Relaxed structures: Pnma SrZrO3(010) on Cmcm Sr3Sn2O7(100)

1 cell of SrZrO3(010) on 1 of Sr3Sn2O7(100), with [001] along [001]; the film is strained by −0.6% and −1.3% in the plane and +0.7% along its normal. The learned potential PET-MAD placed the film on the substrate, for up to three pairs of terminations. DFT then relaxed up to 6 Å on each side of the interface, with the rest of the substrate held and the rest of the film rigid, and the same atoms of each slab alone.

The interface (58 O, 8 Sn, 22 Sr and 10 Zr atoms), relaxed in r2SCAN+rVV10:
98
Lattice="5.7091 0 0 0 5.7909 0 0 0 53.76" pbc="T T F"
O 1.438 1.78 7.414
O 4.27 4.007 7.414
Sr 4.271 1.554 7.635
Sr 1.43 4.234 7.636
O 5.701 0.005 9.158
O 2.845 5.782 9.172
Sn 1.426 1.437 9.413
Sn 4.282 4.35 9.413
O 0.005 2.9 9.723
O 2.86 2.887 9.731
O 1.421 1.052 11.432
Sr 4.281 1.466 11.443
Sr 1.431 4.325 11.441
O 4.282 4.738 11.432
O 0 2.896 13.153
O 2.854 2.896 13.153
Sn 1.427 1.442 13.449
Sn 4.282 4.349 13.449
O 0 0 13.691
O 2.854 0 13.691
Sr 4.282 1.51 15.264
Sr 1.427 4.281 15.264
O 1.427 1.758 15.475
O 4.282 4.033 15.475
O 4.282 1.137 17.647
O 1.427 4.654 17.647
Sr 1.427 1.386 17.858
Sr 4.282 4.405 17.858
O 0 2.896 19.431
O 2.854 2.896 19.431
Sn 4.282 1.453 19.673
Sn 1.427 4.338 19.673
O 0 0 19.969
O 2.854 0 19.969
Sr 1.364 1.448 21.693
O 4.393 1.81 21.69
O 1.406 3.977 21.691
Sr 4.247 4.362 21.715
O 2.692 0.188 23.406
O 5.541 5.598 23.579
Sn 4.295 1.463 23.7
Sn 1.461 4.333 23.699
O 3.102 3.116 23.838
O 0.219 2.701 23.995
O 4.117 1.195 25.716
Sr 1.518 1.428 25.726
Sr 4.319 4.391 25.668
O 1.641 4.568 25.716
O 5.457 3.185 27.514
O 0.371 0.326 27.681
Zr 4.357 1.414 27.79
Zr 1.447 4.331 27.785
O 2.628 2.624 27.899
O 3.168 5.521 28.073
Sr 1.508 1.27 29.829
Sr 4.31 4.164 29.843
O 1.111 4.383 29.849
O 4.674 1.594 29.851
O 2.643 2.639 31.63
O 3.15 5.541 31.603
Zr 4.319 1.454 31.919
Zr 1.482 4.341 31.917
O 0.29 0.242 32.194
O 5.509 3.139 32.231
O 3.919 1.336 33.975
Sr 1.429 1.641 33.975
O 1.878 4.232 33.975
Sr 4.369 4.536 33.974
O 0.276 0.235 35.724
O 5.519 3.131 35.725
Zr 4.325 1.453 36.041
Zr 1.471 4.349 36.04
O 2.664 2.67 36.355
O 3.131 5.566 36.357
Sr 1.514 1.266 38.106
O 4.732 1.569 38.106
Sr 4.283 4.16 38.106
O 1.065 4.465 38.106
O 2.668 2.672 39.855
O 3.133 5.566 39.857
Zr 4.326 1.452 40.172
Zr 1.472 4.349 40.172
O 0.278 0.235 40.488
O 5.522 3.129 40.49
O 3.935 1.337 42.223
Sr 1.446 1.647 42.214
O 1.864 4.234 42.222
Sr 4.354 4.543 42.213
O 0.346 0.312 44.043
O 5.448 3.209 44.045
Zr 4.313 1.439 44.33
Zr 1.485 4.334 44.329
O 2.588 2.594 44.567
O 3.209 5.491 44.57
Sr 1.375 1.221 46.217
Sr 4.427 4.121 46.219
O 4.673 1.617 46.347
O 1.124 4.513 46.348

The strained slab of Pnma SrZrO3(010) alone (30 O, 10 Sr and 10 Zr atoms), relaxed in r2SCAN+rVV10:
50
Lattice="5.7091 0 0 0 5.7909 0 0 0 32" pbc="T T F"
O 0.218 0.181 6.612
O 5.575 3.076 6.607
Zr 4.392 1.43 6.924
Zr 1.399 4.325 6.924
O 2.789 2.808 7.163
O 3.003 5.704 7.162
Sr 1.542 1.313 8.785
Sr 4.25 4.209 8.785
O 4.737 1.529 8.886
O 1.055 4.422 8.886
O 2.668 2.674 10.624
O 3.124 5.57 10.622
Zr 4.319 1.464 10.961
Zr 1.472 4.36 10.96
O 0.261 0.224 11.281
O 5.53 3.119 11.282
O 3.916 1.341 13.005
Sr 1.425 1.646 13.005
O 1.875 4.237 13.005
Sr 4.365 4.541 13.004
O 0.273 0.24 14.754
O 5.516 3.136 14.755
Zr 4.322 1.458 15.07
Zr 1.468 4.354 15.07
O 2.661 2.675 15.384
O 3.127 5.571 15.386
Sr 1.511 1.271 17.136
O 4.729 1.575 17.136
Sr 4.279 4.166 17.135
O 1.061 4.471 17.136
O 2.664 2.677 18.885
O 3.13 5.571 18.886
Zr 4.323 1.458 19.202
Zr 1.468 4.354 19.201
O 0.275 0.241 19.517
O 5.519 3.134 19.519
Sr 1.442 1.652 21.243
Sr 4.35 4.548 21.243
O 3.932 1.342 21.252
O 1.86 4.239 21.252
O 0.342 0.317 23.073
O 5.445 3.214 23.075
Zr 4.31 1.444 23.36
Zr 1.482 4.34 23.359
O 2.584 2.6 23.596
O 3.205 5.496 23.599
Sr 1.372 1.227 25.247
Sr 4.424 4.127 25.248
O 4.669 1.622 25.377
O 1.121 4.519 25.377

The interface (58 O, 8 Sn, 22 Sr and 10 Zr atoms), relaxed in r2SCAN+rVV10:
98
Lattice="5.7091 0 0 0 5.7909 0 0 0 53.76" pbc="T T F"
O 1.438 1.78 7.215
O 4.27 4.007 7.215
Sr 4.271 1.554 7.435
Sr 1.43 4.234 7.436
O 5.701 0.005 8.959
O 2.845 5.782 8.972
Sn 1.426 1.437 9.213
Sn 4.282 4.35 9.214
O 0.005 2.9 9.523
O 2.86 2.887 9.531
O 1.421 1.052 11.233
Sr 4.281 1.466 11.243
Sr 1.431 4.325 11.242
O 4.282 4.738 11.232
O 0 2.896 12.953
O 2.854 2.896 12.953
Sn 1.427 1.442 13.249
Sn 4.282 4.349 13.249
O 0 0 13.491
O 2.854 0 13.491
Sr 4.282 1.51 15.064
Sr 1.427 4.281 15.064
O 1.427 1.758 15.275
O 4.282 4.033 15.275
O 4.282 1.137 17.448
O 1.427 4.654 17.448
Sr 1.427 1.386 17.659
Sr 4.282 4.405 17.659
O 0 2.896 19.232
O 2.854 2.896 19.232
Sn 4.282 1.453 19.474
Sn 1.427 4.338 19.474
O 0 0 19.77
O 2.854 0 19.77
Sr 1.476 1.442 21.485
O 4.201 1.822 21.488
O 1.431 3.969 21.489
Sr 4.311 4.358 21.497
O 0.103 0.126 23.197
O 2.96 5.667 23.295
Sn 4.266 1.461 23.508
Sn 1.398 4.334 23.509
O 5.548 3.038 23.672
O 2.704 2.767 23.766
Sr 1.324 1.364 25.335
Sr 4.204 4.417 25.327
O 4.386 1.186 25.531
O 1.341 4.615 25.533
O 1.641 1.639 27.752
O 3.963 4.401 27.758
Sr 4.159 1.351 27.927
Sr 1.441 4.237 27.916
O 5.374 2.66 29.641
O 0.207 5.573 29.589
Zr 1.352 1.495 29.829
Zr 4.245 4.38 29.828
O 3.046 0.29 30.072
O 2.544 3.19 30.119
O 0.987 1.377 31.912
Sr 4.194 1.672 31.914
O 4.616 4.294 31.914
Sr 1.404 4.571 31.92
O 3.032 0.271 33.655
O 2.566 3.167 33.656
Zr 1.373 1.489 33.972
Zr 4.227 4.385 33.971
O 5.42 2.706 34.286
O 0.178 5.602 34.288
Sr 4.27 1.302 36.038
O 1.779 1.606 36.037
Sr 1.329 4.197 36.037
O 3.821 4.502 36.037
O 5.424 2.708 37.786
O 0.18 5.602 37.788
Zr 1.373 1.489 38.103
Zr 4.228 4.385 38.103
O 3.034 0.272 38.419
O 2.569 3.165 38.421
O 0.966 1.372 40.169
Sr 4.185 1.677 40.169
O 4.634 4.269 40.169
Sr 1.416 4.572 40.168
O 3.032 0.271 41.918
O 2.566 3.167 41.919
Zr 1.367 1.496 42.219
Zr 4.232 4.392 42.218
O 5.414 2.697 42.545
O 0.185 5.593 42.549
O 1.776 1.571 44.288
O 3.826 4.462 44.288
Sr 4.298 1.34 44.386
Sr 1.303 4.236 44.385
O 5.532 2.826 46.023
O 0.072 5.721 46.024
Zr 1.443 1.463 46.255
Zr 4.158 4.357 46.254
O 2.999 0.234 46.545
O 2.605 3.129 46.553

The strained slab of Pnma SrZrO3(010) alone (30 O, 10 Sr and 10 Zr atoms), relaxed in r2SCAN+rVV10:
50
Lattice="5.7091 0 0 0 5.7909 0 0 0 32" pbc="T T F"
O 1.707 1.65 6.621
O 3.886 4.547 6.62
Sr 4.123 1.267 6.759
Sr 1.471 4.164 6.759
O 5.335 2.626 8.407
O 0.258 5.522 8.406
Zr 1.354 1.478 8.64
Zr 4.24 4.374 8.641
O 3.097 0.348 8.918
O 2.495 3.244 8.917
O 0.981 1.39 10.738
O 4.612 4.286 10.737
Sr 4.196 1.684 10.755
Sr 1.399 4.58 10.754
O 3.029 0.277 12.482
O 2.563 3.172 12.483
Zr 1.37 1.494 12.799
Zr 4.224 4.391 12.798
O 5.418 2.712 13.113
O 0.175 5.608 13.115
Sr 4.267 1.308 14.864
O 1.776 1.611 14.864
Sr 1.327 4.202 14.864
O 3.818 4.507 14.864
O 5.421 2.714 16.613
O 0.177 5.607 16.615
Zr 1.37 1.494 16.93
Zr 4.225 4.39 16.93
O 3.031 0.277 17.245
O 2.566 3.171 17.248
O 0.963 1.377 18.996
Sr 4.182 1.683 18.996
O 4.631 4.274 18.996
Sr 1.413 4.577 18.995
O 3.029 0.277 20.745
O 2.563 3.172 20.746
Zr 1.364 1.501 21.046
Zr 4.229 4.397 21.045
O 5.411 2.703 21.372
O 0.182 5.598 21.376
O 1.774 1.577 23.115
O 3.823 4.468 23.114
Sr 4.295 1.345 23.213
Sr 1.3 4.241 23.212
O 5.529 2.831 24.85
O 0.069 5.726 24.851
Zr 1.44 1.469 25.082
Zr 4.155 4.362 25.081
O 2.997 0.24 25.372
O 2.602 3.134 25.38
